Relaxed structures from a DFT study of these cases:
- a 2-atom Cu cluster on α-cristobalite SiO2(101) with 4.9 NH2 per nm²
- a single Cu adatom on α-cristobalite SiO2(101) with 4.9 NH2 per nm²
- a 3-atom Cu cluster on α-cristobalite SiO2(101) with 4.9 NH2 per nm²
- a 4-atom Cu cluster on α-cristobalite SiO2(101) with 4.9 NH2 per nm²
- a 5-atom Cu cluster on α-cristobalite SiO2(101) with 4.9 NH2 per nm²
- a 6-atom Cu cluster on α-cristobalite SiO2(101) with 4.9 NH2 per nm²

They can include metastable forms and reference structures, such as a clean host or a free molecule. Learned potentials proposed many of the starting structures, and made any amorphous part.

A slab (Cu4H24N8O56Si32), relaxed in r2SCAN+rVV10 with the first 40 atoms held:
124
Lattice="12.8567 0 0 -2.0524 12.6918 0 0 0 27.6" pbc="T T F"
H 7.08 2.814 2
H 3.353 5.987 2
H -0.375 9.16 2
H 8.755 12.333 2
H 1.73 0.184 2.474
H 10.859 3.357 2.474
H 7.132 6.53 2.474
H 3.405 9.703 2.474
O 5.86 1.102 3.332
O 2.133 4.275 3.332
O 11.262 7.448 3.332
O 7.535 10.621 3.332
Si 6.589 2.542 3.355
Si 2.862 5.715 3.355
Si -0.866 8.888 3.355
Si 8.264 12.061 3.355
Si 2.254 0.294 3.843
O 9.267 0.518 3.774
Si 11.383 3.467 3.843
O 5.539 3.691 3.774
Si 7.656 6.64 3.843
O 1.812 6.864 3.774
Si 3.929 9.813 3.843
O 10.941 10.037 3.774
O 0 2.816 3.898
O 9.129 5.989 3.898
O 5.402 9.162 3.898
O 1.675 12.335 3.898
Si 5.232 0.017 4.345
O 2.383 1.84 4.29
Si 1.505 3.19 4.345
O 11.512 5.013 4.29
Si 10.634 6.363 4.345
O 7.785 8.186 4.29
Si 6.907 9.536 4.345
O 4.058 11.359 4.29
O 7.806 2.578 4.414
O 4.078 5.75 4.414
O 0.351 8.923 4.414
O 9.48 12.096 4.414
Si 5.375 4.893 4.849
Si 10.779 11.241 4.834
Si 9.106 1.719 4.853
O 10.408 2.677 4.866
O 6.681 5.845 4.868
Si 1.651 8.064 4.854
O 2.954 9.02 4.866
O -0.775 12.195 4.867
O 5.264 0.637 5.839
O 1.539 3.817 5.832
O 10.612 6.994 5.84
O 6.958 10.169 5.823
O 8.937 1.137 6.349
O 5.159 4.321 6.342
O 10.56 10.631 6.306
O 1.472 7.484 6.353
Si 4.689 0.354 7.32
O 0.213 2.134 7.345
Si 0.962 3.571 7.315
Si 10.076 6.714 7.338
O 5.623 8.471 7.316
Si 6.356 9.913 7.292
O 1.876 11.621 7.315
O 9.325 5.282 7.354
O 5.316 11.089 7.64
O 3.648 1.526 7.715
O -0.079 4.746 7.681
Si 5.757 4.457 7.838
O 9.018 7.844 7.827
O -0.187 10.11 7.829
Si -1.646 10.783 7.774
Si 9.497 1.27 7.863
O 7.227 3.792 7.905
Si 2.068 7.625 7.853
O 10.987 0.651 7.987
O 3.543 6.979 7.96
O -1.494 12.346 8.174
Si 12.52 0.988 8.347
O 9.612 2.82 8.324
O 5.907 6.001 8.309
O 2.197 9.175 8.307
O 5.876 0.382 8.415
O 2.176 3.616 8.384
Si 8.733 4.176 8.378
O 11.31 6.765 8.377
Si 5.061 7.386 8.381
O 7.566 9.963 8.368
Si 1.296 10.52 8.354
O 8.495 0.472 8.836
Si 3.456 2.711 8.801
O 4.762 3.675 8.846
Si -0.247 5.899 8.817
Si 8.872 9.13 8.806
O 10.219 10.004 8.773
Si 5.136 12.205 8.815
O 1.077 6.834 8.862
N 5.284 8.055 9.937
N 1.353 11.139 9.949
N -0.142 1.482 10.013
N 8.866 4.788 9.973
H 5.058 9.04 10.065
H 0.855 1.607 10.229
H 12.252 2.362 10.236
H 8.314 5.612 10.177
H 0.584 11.759 10.198
N 3.093 1.985 10.307
N 4.914 11.455 10.321
N -0.492 5.206 10.352
N 8.617 8.746 10.491
H 3.652 1.18 10.56
H 11.398 5.084 10.629
H 8.731 4.112 10.715
H 4.954 7.527 10.733
H 7.654 8.457 10.666
H 1.373 10.423 10.666
H 4.002 11.526 10.75
H 9.256 8.059 10.882
H 5.67 11.531 11.001
H 3.003 2.589 11.113
H 0.064 5.533 11.126
Cu 10.006 12.653 11.136
Cu 9.097 10.523 11.379
Cu 7.788 12.394 11.809
Cu -1.502 10.914 11.908

A slab (Cu4H24N8O56Si32), relaxed in r2SCAN+rVV10 with the first 40 atoms held:
124
Lattice="12.8567 0 0 -2.0524 12.6918 0 0 0 27.6" pbc="T T F"
H 7.08 2.814 2
H 3.353 5.987 2
H -0.375 9.16 2
H 8.755 12.333 2
H 1.73 0.184 2.474
H 10.859 3.357 2.474
H 7.132 6.53 2.474
H 3.405 9.703 2.474
O 5.86 1.102 3.332
O 2.133 4.275 3.332
O 11.262 7.448 3.332
O 7.535 10.621 3.332
Si 6.589 2.542 3.355
Si 2.862 5.715 3.355
Si -0.866 8.888 3.355
Si 8.264 12.061 3.355
Si 2.254 0.294 3.843
O 9.267 0.518 3.774
Si 11.383 3.467 3.843
O 5.539 3.691 3.774
Si 7.656 6.64 3.843
O 1.812 6.864 3.774
Si 3.929 9.813 3.843
O 10.941 10.037 3.774
O 0 2.816 3.898
O 9.129 5.989 3.898
O 5.402 9.162 3.898
O 1.675 12.335 3.898
Si 5.232 0.017 4.345
O 2.383 1.84 4.29
Si 1.505 3.19 4.345
O 11.512 5.013 4.29
Si 10.634 6.363 4.345
O 7.785 8.186 4.29
Si 6.907 9.536 4.345
O 4.058 11.359 4.29
O 7.806 2.578 4.414
O 4.078 5.75 4.414
O 0.351 8.923 4.414
O 9.48 12.096 4.414
Si 9.102 1.718 4.849
Si 5.377 4.893 4.847
Si 10.777 11.239 4.838
O 10.409 2.672 4.867
O 6.681 5.847 4.867
Si 1.652 8.065 4.856
O 2.954 9.022 4.866
O -0.775 12.193 4.868
O 5.277 0.652 5.83
O 1.545 3.802 5.84
O 10.624 6.995 5.839
O 6.944 10.186 5.814
O 8.894 1.136 6.339
O 5.172 4.314 6.338
O 10.562 10.635 6.318
O 1.488 7.489 6.359
Si 4.724 0.37 7.318
Si 0.973 3.558 7.326
Si 10.097 6.724 7.341
O 5.653 8.492 7.341
Si 6.374 9.939 7.297
O 1.919 11.631 7.31
O 0.222 2.125 7.365
O 9.34 5.296 7.367
O 3.674 1.532 7.722
O -0.065 4.737 7.685
O 5.337 11.107 7.672
Si 9.496 1.262 7.834
Si 5.782 4.457 7.829
O 9.052 7.869 7.818
O -0.158 10.125 7.807
Si -1.625 10.778 7.779
O 10.982 0.621 7.873
O 7.252 3.791 7.9
Si 2.087 7.629 7.86
O 3.57 7.002 7.97
O -1.495 12.337 8.204
Si 12.49 0.965 8.323
O 9.644 2.813 8.288
O 5.931 6.003 8.287
O 2.194 9.175 8.328
O 7.624 10.008 8.323
Si 1.323 10.538 8.344
O 5.911 0.412 8.407
O 2.181 3.595 8.404
Si 8.761 4.167 8.373
O 11.337 6.769 8.373
Si 5.094 7.391 8.392
Si 3.48 2.715 8.809
O 4.786 3.679 8.838
Si -0.228 5.894 8.819
Si 8.903 9.156 8.797
O 10.279 9.991 8.816
O 8.529 0.482 8.853
O 1.101 6.821 8.862
Si 5.158 12.228 8.85
N 1.382 11.194 9.916
N 12.521 1.402 10.011
N 8.909 4.748 9.978
N 5.353 8.022 9.954
H 5.151 9.003 10.133
H 0.903 12.074 10.067
H 12.156 2.334 10.208
H 8.384 5.584 10.2
N 3.156 2.008 10.338
H 0.615 1.376 10.381
N -0.478 5.208 10.355
N 4.901 11.547 10.363
N 8.557 8.755 10.454
H 11.414 5.077 10.631
H 7.647 8.302 10.56
H 3.915 1.46 10.727
H 8.762 4.065 10.71
H 1.199 10.573 10.692
H 3.962 11.411 10.705
H 5.09 7.476 10.763
Cu 11.346 0.045 11.033
H 9.264 8.222 10.951
H 2.831 2.644 11.054
H 0.084 5.519 11.131
H 5.606 11.463 11.094
Cu 8.286 10.496 11.402
Cu 7.704 12.232 12.648
Cu 6.546 10.276 13.118

A slab (Cu4H24N8O56Si32), relaxed in r2SCAN+rVV10 with the first 40 atoms held:
124
Lattice="12.8567 0 0 -2.0524 12.6918 0 0 0 27.6" pbc="T T F"
H 7.08 2.814 2
H 3.353 5.987 2
H -0.375 9.16 2
H 8.755 12.333 2
H 1.73 0.184 2.474
H 10.859 3.357 2.474
H 7.132 6.53 2.474
H 3.405 9.703 2.474
O 5.86 1.102 3.332
O 2.133 4.275 3.332
O 11.262 7.448 3.332
O 7.535 10.621 3.332
Si 6.589 2.542 3.355
Si 2.862 5.715 3.355
Si -0.866 8.888 3.355
Si 8.264 12.061 3.355
Si 2.254 0.294 3.843
O 9.267 0.518 3.774
Si 11.383 3.467 3.843
O 5.539 3.691 3.774
Si 7.656 6.64 3.843
O 1.812 6.864 3.774
Si 3.929 9.813 3.843
O 10.941 10.037 3.774
O 0 2.816 3.898
O 9.129 5.989 3.898
O 5.402 9.162 3.898
O 1.675 12.335 3.898
Si 5.232 0.017 4.345
O 2.383 1.84 4.29
Si 1.505 3.19 4.345
O 11.512 5.013 4.29
Si 10.634 6.363 4.345
O 7.785 8.186 4.29
Si 6.907 9.536 4.345
O 4.058 11.359 4.29
O 7.806 2.578 4.414
O 4.078 5.75 4.414
O 0.351 8.923 4.414
O 9.48 12.096 4.414
Si 9.105 1.719 4.849
Si 1.65 8.067 4.841
Si 10.782 11.242 4.835
O 10.406 2.677 4.865
Si 5.375 4.892 4.851
O 6.681 5.845 4.867
O 2.954 9.02 4.866
O -0.772 12.195 4.863
O 5.282 0.612 5.843
O 1.506 3.826 5.836
O 10.62 7.002 5.829
O 6.963 10.148 5.845
O 8.919 1.131 6.34
O 5.167 4.313 6.346
O 1.448 7.474 6.327
O 10.596 10.622 6.303
Si 4.741 0.307 7.331
O 0.266 2.047 7.291
Si 1.007 3.478 7.335
O 9.434 5.192 7.314
Si 10.139 6.646 7.324
O 5.747 8.361 7.307
Si 6.437 9.82 7.334
O 1.992 11.542 7.367
O 3.671 1.443 7.722
Si 9.556 1.212 7.825
O 7.29 3.754 7.822
Si 5.803 4.383 7.83
O 3.615 6.925 7.767
Si 2.135 7.559 7.786
O -0.141 10.101 7.818
Si -1.615 10.758 7.776
O 5.364 10.935 7.789
O 11.035 0.58 7.863
O -0.055 4.575 7.876
O 9.066 7.725 7.876
O -1.468 12.297 8.222
Si 12.55 0.951 8.345
O 9.658 2.75 8.338
O 2.261 3.517 8.35
Si 8.789 4.112 8.334
O 11.416 6.715 8.301
Si 5.089 7.299 8.338
O 2.244 9.092 8.299
O 5.968 0.367 8.387
O 5.931 5.911 8.368
O 7.637 9.861 8.422
Si 1.343 10.432 8.355
O 10.245 9.95 8.736
O 8.583 0.389 8.818
Si 3.526 2.625 8.829
O 4.868 3.542 8.846
Si -0.167 5.883 8.826
O 1.224 6.693 8.793
Si 8.95 9.018 8.844
Si 5.192 12.168 8.828
N -0.121 1.518 9.934
N 8.85 4.759 9.925
N 5.137 7.982 9.9
H 4.719 8.9 10.007
N 1.341 10.97 10.015
H 8.161 5.478 10.11
H 1.13 11.96 10.144
H 12.184 2.31 10.234
N 3.293 1.956 10.372
N 4.848 11.542 10.385
N -0.477 5.602 10.507
N 8.827 8.536 10.517
H 2.243 10.796 10.454
H 2.338 1.734 10.634
H -0.125 0.785 10.659
H 8.805 4.078 10.671
H 11.458 5.225 10.71
H 4.854 7.399 10.675
H 8.975 7.544 10.667
H 5.628 11.133 10.883
H 0.225 5.093 11.034
H 7.954 8.797 10.963
Cu -0.133 9.984 11.034
H 4.376 12.181 11.011
Cu -0.581 7.65 11.061
H 3.811 2.313 11.158
Cu 10.586 9.276 11.32
Cu -1.769 11.495 11.937

A slab (Cu4H24N8O56Si32), relaxed in r2SCAN+rVV10 with the first 40 atoms held:
124
Lattice="12.8567 0 0 -2.0524 12.6918 0 0 0 27.6" pbc="T T F"
H 7.08 2.814 2
H 3.353 5.987 2
H -0.375 9.16 2
H 8.755 12.333 2
H 1.73 0.184 2.474
H 10.859 3.357 2.474
H 7.132 6.53 2.474
H 3.405 9.703 2.474
O 5.86 1.102 3.332
O 2.133 4.275 3.332
O 11.262 7.448 3.332
O 7.535 10.621 3.332
Si 6.589 2.542 3.355
Si 2.862 5.715 3.355
Si -0.866 8.888 3.355
Si 8.264 12.061 3.355
Si 2.254 0.294 3.843
O 9.267 0.518 3.774
Si 11.383 3.467 3.843
O 5.539 3.691 3.774
Si 7.656 6.64 3.843
O 1.812 6.864 3.774
Si 3.929 9.813 3.843
O 10.941 10.037 3.774
O 0 2.816 3.898
O 9.129 5.989 3.898
O 5.402 9.162 3.898
O 1.675 12.335 3.898
Si 5.232 0.017 4.345
O 2.383 1.84 4.29
Si 1.505 3.19 4.345
O 11.512 5.013 4.29
Si 10.634 6.363 4.345
O 7.785 8.186 4.29
Si 6.907 9.536 4.345
O 4.058 11.359 4.29
O 7.806 2.578 4.414
O 4.078 5.75 4.414
O 0.351 8.923 4.414
O 9.48 12.096 4.414
Si 9.103 1.722 4.838
Si 5.375 4.892 4.846
Si 1.651 8.067 4.848
O 10.407 2.674 4.867
O 6.681 5.845 4.864
O 2.953 9.021 4.864
Si 10.781 11.238 4.855
O -0.774 12.194 4.864
O 5.27 0.668 5.812
O 1.55 3.813 5.837
O 10.689 6.977 5.836
O 6.884 10.162 5.844
O 8.888 1.127 6.321
O 5.165 4.295 6.327
O 1.454 7.493 6.342
O 10.605 10.666 6.358
Si 4.693 0.406 7.287
O 0.243 2.099 7.314
Si 0.995 3.53 7.322
O 9.338 5.292 7.323
Si 10.096 6.722 7.309
Si 6.36 9.886 7.35
O 1.924 11.65 7.323
O 5.586 8.471 7.371
O 3.645 1.565 7.661
O -0.052 4.692 7.728
O 9.059 7.902 7.658
O 11.01 0.613 7.825
Si 9.546 1.273 7.785
Si 5.768 4.436 7.819
Si 2.049 7.632 7.84
O 5.331 11.041 7.846
O 7.251 3.787 7.863
O 3.517 6.97 7.93
Si -1.66 10.793 7.861
O -0.173 10.174 7.957
O 9.679 2.829 8.22
O 5.919 5.986 8.247
O 5.936 0.481 8.319
Si 8.755 4.149 8.303
O 2.183 9.178 8.306
O -1.559 12.336 8.345
Si 12.495 1.016 8.353
O 2.176 3.559 8.423
O 11.287 6.739 8.406
Si 5.034 7.336 8.393
O 7.606 9.921 8.375
Si 1.349 10.566 8.382
O 8.585 0.496 8.821
Si 3.491 2.693 8.829
O 4.802 3.641 8.828
Si -0.257 5.879 8.809
O 1.037 6.853 8.832
Si 8.894 9.038 8.811
Si 5.166 12.333 8.809
O 10.221 9.97 8.86
N 12.565 1.684 9.921
N 1.575 11.233 9.938
N 8.806 4.67 9.972
N 5.231 7.869 9.997
H 12.118 2.585 10.053
H 8.592 5.66 10.111
H 1.349 12.217 10.071
N 3.305 1.964 10.348
N -0.573 5.178 10.343
N 8.658 8.307 10.328
H 4.664 8.641 10.321
H 9.734 4.516 10.367
N 4.829 12.038 10.488
H 7.699 8.135 10.609
H 3.897 11.643 10.627
H 12.335 1.08 10.697
H 5.262 7.139 10.713
H 1.261 10.701 10.737
H 2.39 1.973 10.776
H 0.209 4.68 10.754
H 4.057 2.088 11.023
Cu 7.445 3.692 11.034
H -0.939 5.812 11.042
H 5.509 11.494 11.006
H 9.221 8.588 11.115
Cu 6.821 1.292 11.243
Cu 6.083 5.318 12.266
Cu 5.894 3.016 12.478

A slab (Cu4H24N8O56Si32), relaxed in r2SCAN+rVV10 with the first 40 atoms held:
124
Lattice="12.8567 0 0 -2.0524 12.6918 0 0 0 27.6" pbc="T T F"
H 7.08 2.814 2
H 3.353 5.987 2
H -0.375 9.16 2
H 8.755 12.333 2
H 1.73 0.184 2.474
H 10.859 3.357 2.474
H 7.132 6.53 2.474
H 3.405 9.703 2.474
O 5.86 1.102 3.332
O 2.133 4.275 3.332
O 11.262 7.448 3.332
O 7.535 10.621 3.332
Si 6.589 2.542 3.355
Si 2.862 5.715 3.355
Si -0.866 8.888 3.355
Si 8.264 12.061 3.355
Si 2.254 0.294 3.843
O 9.267 0.518 3.774
Si 11.383 3.467 3.843
O 5.539 3.691 3.774
Si 7.656 6.64 3.843
O 1.812 6.864 3.774
Si 3.929 9.813 3.843
O 10.941 10.037 3.774
O 0 2.816 3.898
O 9.129 5.989 3.898
O 5.402 9.162 3.898
O 1.675 12.335 3.898
Si 5.232 0.017 4.345
O 2.383 1.84 4.29
Si 1.505 3.19 4.345
O 11.512 5.013 4.29
Si 10.634 6.363 4.345
O 7.785 8.186 4.29
Si 6.907 9.536 4.345
O 4.058 11.359 4.29
O 7.806 2.578 4.414
O 4.078 5.75 4.414
O 0.351 8.923 4.414
O 9.48 12.096 4.414
Si 5.377 4.893 4.849
Si 10.777 11.24 4.837
Si 9.103 1.717 4.851
O 10.408 2.674 4.866
O 6.681 5.848 4.867
Si 1.652 8.064 4.856
O 2.953 9.022 4.867
O -0.775 12.193 4.868
O 5.266 0.656 5.827
O 1.568 3.821 5.83
O 6.941 10.196 5.809
O 10.597 6.978 5.851
O 8.913 1.121 6.338
O 5.179 4.32 6.343
O 10.563 10.634 6.316
O 1.484 7.487 6.359
Si 4.729 0.363 7.318
O 0.229 2.116 7.286
Si 0.978 3.552 7.303
O 5.684 8.455 7.314
Si 6.372 9.918 7.285
O 1.937 11.617 7.316
O 9.341 5.284 7.428
Si 10.095 6.711 7.366
O 3.669 1.509 7.742
O -0.067 4.721 7.671
O 5.293 11.046 7.671
Si 9.506 1.241 7.84
Si 5.784 4.452 7.838
O -0.156 10.121 7.81
Si -1.62 10.784 7.774
O 11.005 0.626 7.897
O 7.25 3.783 7.915
Si 2.087 7.615 7.859
O 9.061 7.856 7.878
O 3.575 6.997 7.955
O -1.473 12.346 8.186
Si 12.523 0.982 8.29
O 9.636 2.787 8.296
O 5.929 5.994 8.314
O 2.188 9.158 8.338
O 7.624 10.009 8.305
Si 1.327 10.527 8.344
O 5.936 0.415 8.383
O 2.164 3.566 8.406
Si 8.755 4.141 8.419
O 11.358 6.766 8.372
Si 5.098 7.385 8.382
O 8.546 0.414 8.828
Si 3.477 2.705 8.814
O 4.773 3.676 8.834
Si -0.22 5.871 8.812
Si 8.9 9.172 8.814
O 10.279 10.007 8.816
Si 5.157 12.193 8.827
O 1.116 6.791 8.862
N 5.33 8.06 9.934
N 1.394 11.182 9.918
N -0.188 1.508 9.955
N 8.907 4.658 10.04
H 12.328 2.454 10.133
H 5.128 9.05 10.071
H 0.946 12.079 10.067
H 0.79 1.486 10.257
N -0.476 5.158 10.336
H 8.37 5.47 10.313
N 4.912 11.449 10.335
N 3.159 2.013 10.354
N 8.535 8.888 10.498
H 11.414 5.011 10.604
H 7.598 8.493 10.611
H 3.932 11.329 10.573
H 3.93 1.48 10.742
H 8.78 3.928 10.738
H 5.011 7.536 10.736
H 1.179 10.568 10.691
Cu 11.561 0.195 10.933
H 9.202 8.327 11.019
H 2.857 2.669 11.064
H 0.074 5.464 11.123
H 5.39 11.909 11.117
Cu 8.538 10.812 11.196
Cu 9.549 0.058 12.008
Cu 7.855 1.492 12.424

A slab (Cu4H24N8O56Si32), relaxed in PBEsol with the first 40 atoms held:
124
Lattice="12.8567 0 0 -2.0524 12.6918 0 0 0 27.6" pbc="T T F"
H 7.08 2.814 2
H 3.353 5.987 2
H -0.375 9.16 2
H 8.755 12.333 2
H 1.73 0.184 2.474
H 10.859 3.357 2.474
H 7.132 6.53 2.474
H 3.405 9.703 2.474
O 5.86 1.102 3.332
O 2.133 4.275 3.332
O 11.262 7.448 3.332
O 7.535 10.621 3.332
Si 6.589 2.542 3.355
Si 2.862 5.715 3.355
Si -0.866 8.888 3.355
Si 8.264 12.061 3.355
Si 2.254 0.294 3.843
O 9.267 0.518 3.774
Si 11.383 3.467 3.843
O 5.539 3.691 3.774
Si 7.656 6.64 3.843
O 1.812 6.864 3.774
Si 3.929 9.813 3.843
O 10.941 10.037 3.774
O 0 2.816 3.898
O 9.129 5.989 3.898
O 5.402 9.162 3.898
O 1.675 12.335 3.898
Si 5.232 0.017 4.345
O 2.383 1.84 4.29
Si 1.505 3.19 4.345
O 11.512 5.013 4.29
Si 10.634 6.363 4.345
O 7.785 8.186 4.29
Si 6.907 9.536 4.345
O 4.058 11.359 4.29
O 7.806 2.578 4.414
O 4.078 5.75 4.414
O 0.351 8.923 4.414
O 9.48 12.096 4.414
Si 10.785 11.241 4.844
Si 9.11 1.718 4.863
O 10.412 2.68 4.881
Si 5.378 4.891 4.867
O 6.687 5.846 4.883
Si 1.653 8.066 4.855
O 2.961 9.022 4.883
O -0.767 12.198 4.88
O 1.492 3.821 5.848
O 10.611 7.003 5.838
O 5.288 0.599 5.856
O 6.965 10.144 5.857
O 10.589 10.616 6.316
O 8.937 1.14 6.369
O 5.169 4.329 6.378
O 1.451 7.484 6.353
Si 10.134 6.668 7.346
O 5.747 8.365 7.346
Si 4.732 0.323 7.351
O 0.244 2.081 7.373
Si 1 3.509 7.367
O 9.431 5.208 7.366
Si 6.436 9.83 7.355
O 1.957 11.567 7.416
O 3.672 1.489 7.702
O 3.614 6.933 7.814
Si 2.136 7.583 7.821
O -0.149 10.081 7.842
Si -1.615 10.77 7.791
O 5.355 10.954 7.795
Si 9.559 1.229 7.871
O 7.286 3.765 7.881
Si 5.794 4.401 7.878
O -0.057 4.623 7.903
O 9.055 7.754 7.892
O 11.038 0.587 7.953
O -1.438 12.313 8.223
O 11.418 6.773 8.32
O 2.259 9.119 8.342
O 5.954 0.385 8.425
Si 12.565 0.956 8.423
O 9.662 2.768 8.401
O 2.266 3.566 8.376
Si 8.786 4.133 8.4
O 5.928 5.926 8.442
Si 5.085 7.321 8.401
Si 1.324 10.444 8.408
O 7.626 9.889 8.466
O 10.234 9.993 8.776
O 8.573 0.406 8.864
Si 3.514 2.636 8.851
O 4.863 3.554 8.907
Si -0.175 5.928 8.867
O 1.228 6.73 8.852
Si 8.947 9.04 8.88
Si 5.182 12.176 8.857
N -0.048 1.435 10.04
N 8.858 4.779 9.998
N 5.136 8.017 9.962
H 4.738 8.958 10.054
N 1.306 10.973 10.08
H 8.154 5.501 10.175
H 1.117 11.98 10.21
N 3.228 1.908 10.366
H 12.243 2.196 10.416
N 4.839 11.533 10.416
H 2.213 10.775 10.522
H 2.234 1.721 10.562
N -0.527 5.654 10.551
N 8.836 8.552 10.562
H -0.035 0.633 10.723
H 8.791 4.082 10.741
H 11.383 5.283 10.715
H 4.82 7.441 10.742
H 9.001 7.55 10.7
H 5.641 11.16 10.926
H 7.946 8.796 11.008
H 4.338 12.17 11.036
H 0.155 5.119 11.095
Cu -0.616 7.658 11.085
Cu -0.152 9.993 11.058
H 3.7 2.267 11.193
Cu 10.558 9.29 11.344
Cu -1.769 11.489 12.008

A slab (Cu4H24N8O56Si32), relaxed in rev-vdW-DF2 with the first 40 atoms held:
124
Lattice="12.8567 0 0 -2.0524 12.6918 0 0 0 27.6" pbc="T T F"
H 7.08 2.814 2
H 3.353 5.987 2
H -0.375 9.16 2
H 8.755 12.333 2
H 1.73 0.184 2.474
H 10.859 3.357 2.474
H 7.132 6.53 2.474
H 3.405 9.703 2.474
O 5.86 1.102 3.332
O 2.133 4.275 3.332
O 11.262 7.448 3.332
O 7.535 10.621 3.332
Si 6.589 2.542 3.355
Si 2.862 5.715 3.355
Si -0.866 8.888 3.355
Si 8.264 12.061 3.355
Si 2.254 0.294 3.843
O 9.267 0.518 3.774
Si 11.383 3.467 3.843
O 5.539 3.691 3.774
Si 7.656 6.64 3.843
O 1.812 6.864 3.774
Si 3.929 9.813 3.843
O 10.941 10.037 3.774
O 0 2.816 3.898
O 9.129 5.989 3.898
O 5.402 9.162 3.898
O 1.675 12.335 3.898
Si 5.232 0.017 4.345
O 2.383 1.84 4.29
Si 1.505 3.19 4.345
O 11.512 5.013 4.29
Si 10.634 6.363 4.345
O 7.785 8.186 4.29
Si 6.907 9.536 4.345
O 4.058 11.359 4.29
O 7.806 2.578 4.414
O 4.078 5.75 4.414
O 0.351 8.923 4.414
O 9.48 12.096 4.414
Si 9.107 1.715 4.868
O 10.414 2.678 4.892
Si 5.376 4.888 4.871
O 6.689 5.846 4.894
Si 1.651 8.063 4.861
O 2.963 9.021 4.893
Si 10.783 11.238 4.853
O -0.764 12.196 4.89
O 1.507 3.833 5.847
O 10.618 7.009 5.841
O 5.284 0.618 5.855
O 6.962 10.154 5.857
O 10.583 10.606 6.325
O 8.911 1.116 6.365
O 5.159 4.301 6.373
O 1.441 7.462 6.354
Si 4.729 0.315 7.348
O 0.261 2.045 7.321
O 9.432 5.187 7.342
Si 10.13 6.655 7.346
O 5.745 8.354 7.334
Si 0.996 3.49 7.355
Si 6.426 9.828 7.354
O 1.982 11.538 7.387
O 3.644 1.456 7.729
O 7.297 3.715 7.849
O 3.621 6.889 7.797
Si 2.139 7.544 7.821
O -0.138 10.054 7.839
Si -1.609 10.741 7.801
O 5.333 10.941 7.805
O 11.044 0.537 7.889
Si 9.565 1.194 7.857
Si 5.808 4.367 7.864
O -0.086 4.589 7.882
O 9.036 7.733 7.892
O 11.404 6.751 8.342
O 2.272 9.085 8.341
O -1.43 12.287 8.25
O 5.953 0.39 8.425
Si 12.561 0.935 8.385
O 9.692 2.74 8.375
O 2.248 3.547 8.389
Si 8.797 4.098 8.375
O 5.962 5.901 8.412
Si 5.096 7.287 8.382
Si 1.344 10.421 8.391
O 7.623 9.89 8.462
O 1.223 6.689 8.848
O 10.247 9.952 8.788
O 8.584 0.383 8.869
Si 3.507 2.626 8.866
O 4.867 3.534 8.899
Si -0.186 5.888 8.868
Si 8.935 9.024 8.884
Si 5.175 12.171 8.868
N -0.113 1.487 9.99
N 8.85 4.74 9.979
N 5.138 7.969 9.955
H 4.703 8.889 10.065
N 1.323 10.964 10.061
H 8.147 5.458 10.164
H 1.116 11.965 10.182
H 12.182 2.28 10.3
N 3.257 1.928 10.405
N 4.823 11.536 10.432
H 2.236 10.791 10.503
N -0.508 5.579 10.552
N 8.809 8.529 10.565
H 12.735 0.738 10.713
H 2.281 1.731 10.651
H 8.8 4.045 10.725
H 11.415 5.198 10.74
H 4.851 7.372 10.73
H 8.947 7.523 10.706
H 5.614 11.136 10.94
H 7.921 8.79 11.004
H 0.198 5.056 11.079
Cu -0.142 9.976 11.131
H 4.338 12.183 11.055
H 3.765 2.294 11.206
Cu -0.594 7.622 11.178
Cu 10.551 9.265 11.429
Cu -1.786 11.5 12.083
